Relaxed point defects in La2TiO5 (Pnma)

Each is one defect in a periodic cell, named by the atoms that it adds and removes. Nearby atoms may have rearranged, and its site needn't be the most stable one. Unless it was free, the lattice is the bulk crystal's, which may come from another functional.

F in place of one O atom (FLa24O59Ti12, charge +1), loosely relaxed in r2SCAN:
96
Lattice="-11.0372 0 0 0 0 -11.4346 0 -11.7854 0" pbc="T T T"
F -8.619 -10.809 -10.987
O -8.502 -6.889 -11.04
O -8.5 -2.936 -11.039
La -6.955 -8.788 -10.687
La -7.018 -4.912 -10.731
La -6.951 -1.034 -10.683
O -5.653 -10.805 -10.29
O -5.604 -6.878 -10.272
O -5.603 -2.947 -10.271
O -2.649 -10.805 -10.021
Ti -2.137 -8.84 -9.976
O -2.623 -6.878 -10.016
Ti -2.127 -4.914 -9.974
O -2.622 -2.948 -10.015
Ti -2.138 -0.988 -9.977
O -0.42 -8.854 -9.474
O -0.409 -4.913 -9.483
O -0.421 -0.973 -9.475
La -9.984 -6.885 -8.972
La -9.984 -2.941 -8.973
La -10.038 -10.807 -8.865
O -8.631 -8.864 -8.823
O -8.625 -4.913 -8.816
O -8.631 -0.963 -8.823
O -3.108 -8.84 -8.343
O -3.095 -4.913 -8.339
O -3.108 -0.985 -8.343
La -4.45 -10.805 -8.19
La -4.445 -6.878 -8.173
La -4.444 -2.949 -8.172
O -5.953 -8.846 -7.728
O -5.941 -4.914 -7.698
O -5.953 -0.981 -7.729
Ti -7.659 -8.843 -7.186
O -8.152 -6.884 -7.15
Ti -7.654 -4.914 -7.185
O -8.151 -2.945 -7.151
Ti -7.659 -0.986 -7.186
O -8.187 -10.807 -7.123
O -0.119 -10.806 -6.851
O -0.091 -6.875 -6.884
O -0.09 -2.949 -6.885
La -1.525 -8.83 -6.407
La -1.49 -4.911 -6.413
La -1.525 -0.996 -6.407
O -3.041 -10.804 -6.105
O -3.024 -6.871 -6.106
O -3.024 -2.953 -6.106
O -8.004 -8.836 -5.329
O -8.005 -4.914 -5.327
O -8.003 -0.993 -5.331
La -9.547 -10.808 -5.005
La -9.526 -6.884 -5.025
La -9.525 -2.943 -5.026
O -10.95 -8.822 -4.567
O -10.951 -1.006 -4.566
O -10.929 -4.912 -4.546
Ti -3.382 -10.805 -4.254
O -2.906 -8.832 -4.294
Ti -3.387 -6.86 -4.255
O -2.887 -4.912 -4.3
Ti -3.387 -2.965 -4.255
O -2.908 -0.99 -4.294
O -5.108 -6.861 -3.761
O -5.109 -2.964 -3.762
O -5.095 -10.804 -3.735
La -6.544 -8.832 -3.256
La -6.542 -0.991 -3.263
O -7.916 -10.807 -3.152
La -6.59 -4.913 -3.235
O -7.933 -6.907 -3.053
O -7.932 -2.918 -3.053
O -2.402 -10.802 -2.628
O -2.407 -6.866 -2.631
O -2.407 -2.956 -2.631
La -1.067 -8.832 -2.487
La -1.038 -4.91 -2.462
La -1.07 -0.987 -2.488
O -10.55 -10.801 -2.145
O -10.619 -6.889 -1.917
O -10.618 -2.921 -1.916
Ti -8.871 -10.797 -1.59
O -8.384 -8.929 -1.354
Ti -8.902 -6.85 -1.44
O -8.454 -4.91 -1.412
Ti -8.902 -2.933 -1.439
O -8.387 -0.903 -1.355
O -5.413 -8.823 -1.154
O -5.431 -4.91 -1.157
O -5.418 -1.004 -1.156
La -4.005 -10.808 -0.708
La -3.986 -6.867 -0.704
La -3.984 -2.955 -0.703
O -2.491 -8.843 -0.396
O -2.487 -4.911 -0.393
O -2.49 -0.982 -0.397

F in place of one O atom (FLa24O59Ti12, charge -1), loosely relaxed in r2SCAN:
96
Lattice="-11.0372 0 0 0 0 -11.4346 0 -11.7854 0" pbc="T T T"
F -8.609 -10.804 -10.96
O -8.482 -6.882 -10.999
O -8.482 -2.938 -10.997
La -6.958 -8.788 -10.68
La -7.029 -4.909 -10.726
La -6.958 -1.035 -10.681
O -5.645 -10.805 -10.281
O -5.594 -6.885 -10.266
O -5.591 -2.935 -10.265
O -2.64 -10.804 -10.022
Ti -2.127 -8.838 -9.976
O -2.615 -6.876 -10.02
Ti -2.115 -4.912 -9.974
O -2.614 -2.948 -10.02
Ti -2.127 -0.986 -9.976
O -0.402 -8.855 -9.484
O -0.39 -4.911 -9.494
O -0.401 -0.967 -9.484
La -9.964 -6.882 -8.968
La -9.963 -2.94 -8.969
La -10.022 -10.805 -8.85
O -8.625 -8.865 -8.823
O -8.62 -4.911 -8.811
O -8.625 -0.957 -8.822
O -3.096 -8.839 -8.329
O -3.083 -4.912 -8.327
O -3.097 -0.984 -8.33
La -4.435 -10.804 -8.187
La -4.43 -6.873 -8.168
La -4.428 -2.951 -8.167
O -5.934 -8.845 -7.713
O -5.918 -4.912 -7.67
O -5.935 -0.979 -7.713
Ti -7.649 -8.839 -7.174
Ti -7.642 -4.912 -7.172
Ti -7.65 -0.983 -7.174
O -8.181 -10.804 -7.106
O -8.143 -6.882 -7.136
O -8.143 -2.939 -7.136
O -0.087 -6.876 -6.88
O -0.086 -2.945 -6.881
O -0.122 -10.803 -6.85
La -1.532 -8.823 -6.395
La -1.495 -4.91 -6.406
La -1.532 -0.999 -6.397
O -3.028 -10.804 -6.121
O -3.013 -6.869 -6.122
O -3.013 -2.953 -6.122
O -8.01 -8.836 -5.303
O -8.016 -4.91 -5.301
O -8.008 -0.985 -5.303
La -9.536 -10.805 -5.001
La -9.516 -6.881 -5.015
La -9.516 -2.938 -5.015
O -10.953 -8.825 -4.559
O -10.955 -0.997 -4.559
O -10.932 -4.91 -4.543
Ti -3.394 -10.804 -4.251
O -2.906 -8.834 -4.297
Ti -3.392 -6.859 -4.252
O -2.884 -4.911 -4.303
Ti -3.392 -2.963 -4.252
O -2.905 -0.989 -4.297
O -5.117 -6.859 -3.758
O -5.118 -2.961 -3.759
O -5.112 -10.804 -3.736
La -6.566 -8.826 -3.246
La -6.611 -4.909 -3.224
La -6.567 -0.996 -3.245
O -7.924 -10.803 -3.149
O -7.941 -6.898 -3.073
O -7.942 -2.923 -3.074
O -2.416 -10.804 -2.612
O -2.41 -6.865 -2.616
O -2.411 -2.958 -2.616
La -1.08 -8.832 -2.477
La -1.041 -4.911 -2.454
La -1.082 -0.992 -2.478
O -10.594 -10.805 -2.103
O -10.632 -6.898 -1.917
O -10.633 -2.924 -1.913
Ti -8.9 -10.804 -1.558
Ti -8.906 -6.885 -1.429
O -8.435 -4.909 -1.386
Ti -8.907 -2.934 -1.427
O -8.386 -8.9 -1.337
O -8.385 -0.922 -1.339
O -5.417 -8.823 -1.144
O -5.424 -4.911 -1.147
O -5.415 -0.998 -1.143
La -3.998 -10.801 -0.698
La -3.976 -6.868 -0.702
La -3.975 -2.957 -0.702
O -2.499 -8.843 -0.41
O -2.491 -4.912 -0.409
O -2.5 -0.979 -0.409

F in place of one O atom (FLa24O59Ti12, atomic moments summing to 0.9 μB), loosely relaxed in r2SCAN:
96
Lattice="-11.0372 0 0 0 0 -11.4346 0 -11.7854 0" pbc="T T T"
F -8.604 -10.806 -10.958
O -8.489 -6.876 -11.006
O -8.483 -2.954 -11.003
La -6.964 -8.783 -10.715
La -7.023 -4.914 -10.741
La -6.963 -1.046 -10.71
O -5.652 -10.807 -10.291
O -5.586 -6.886 -10.271
O -5.585 -2.942 -10.27
O -2.643 -10.809 -10.027
Ti -2.129 -8.845 -9.987
O -2.612 -6.882 -10.026
Ti -2.12 -4.919 -9.983
O -2.61 -2.951 -10.025
Ti -2.129 -0.992 -9.986
O -0.412 -8.861 -9.49
O -0.403 -4.918 -9.5
O -0.412 -0.972 -9.489
La -9.966 -6.886 -8.98
La -9.967 -2.949 -8.98
La -10.024 -10.809 -8.853
O -8.623 -8.869 -8.828
O -8.625 -4.918 -8.812
O -8.625 -0.963 -8.827
O -3.099 -8.843 -8.354
O -3.086 -4.917 -8.35
O -3.099 -0.989 -8.353
La -4.451 -10.809 -8.204
La -4.443 -6.876 -8.184
La -4.441 -2.957 -8.183
O -5.937 -8.85 -7.709
O -5.926 -4.917 -7.686
O -5.939 -0.984 -7.713
Ti -7.652 -8.848 -7.187
O -8.137 -6.889 -7.156
Ti -7.646 -4.919 -7.189
O -8.137 -2.947 -7.156
Ti -7.653 -0.989 -7.187
O -8.174 -10.81 -7.122
O -0.124 -10.808 -6.858
O -0.092 -6.879 -6.897
O -0.092 -2.952 -6.897
La -1.517 -8.829 -6.409
La -1.481 -4.916 -6.422
La -1.516 -1.002 -6.408
O -3.039 -10.808 -6.119
O -3.022 -6.874 -6.117
O -3.021 -2.956 -6.117
O -8.007 -8.838 -5.332
O -8.009 -4.918 -5.334
O -8.008 -0.995 -5.333
La -9.54 -10.808 -4.996
La -9.521 -6.886 -5.032
La -9.521 -2.95 -5.031
O -10.952 -8.821 -4.578
O -10.931 -4.918 -4.556
O -10.95 -1.01 -4.578
Ti -3.391 -10.809 -4.263
O -2.902 -8.837 -4.307
Ti -3.387 -6.863 -4.262
O -2.881 -4.915 -4.314
Ti -3.385 -2.97 -4.262
O -2.901 -0.993 -4.307
O -5.103 -6.864 -3.769
O -5.102 -2.966 -3.771
O -5.098 -10.808 -3.748
O -7.906 -10.808 -3.174
La -6.576 -8.837 -3.242
La -6.607 -4.913 -3.233
La -6.575 -0.993 -3.247
O -7.938 -6.894 -3.097
O -7.935 -2.935 -3.099
O -2.422 -10.806 -2.635
O -2.412 -6.868 -2.637
O -2.413 -2.961 -2.636
La -1.062 -8.838 -2.494
La -1.024 -4.913 -2.465
La -1.062 -0.99 -2.494
O -10.604 -10.806 -2.155
O -10.626 -6.9 -1.94
O -10.629 -2.924 -1.946
Ti -8.91 -10.806 -1.568
Ti -8.898 -6.883 -1.442
O -8.432 -4.918 -1.401
Ti -8.901 -2.925 -1.441
O -8.367 -8.888 -1.348
O -8.377 -0.941 -1.348
O -5.399 -8.828 -1.156
O -5.42 -4.911 -1.16
O -5.405 -1 -1.156
La -4.013 -10.808 -0.715
La -3.996 -6.867 -0.715
La -3.994 -2.956 -0.713
O -2.486 -8.846 -0.402
O -2.482 -4.914 -0.399
O -2.486 -0.983 -0.401
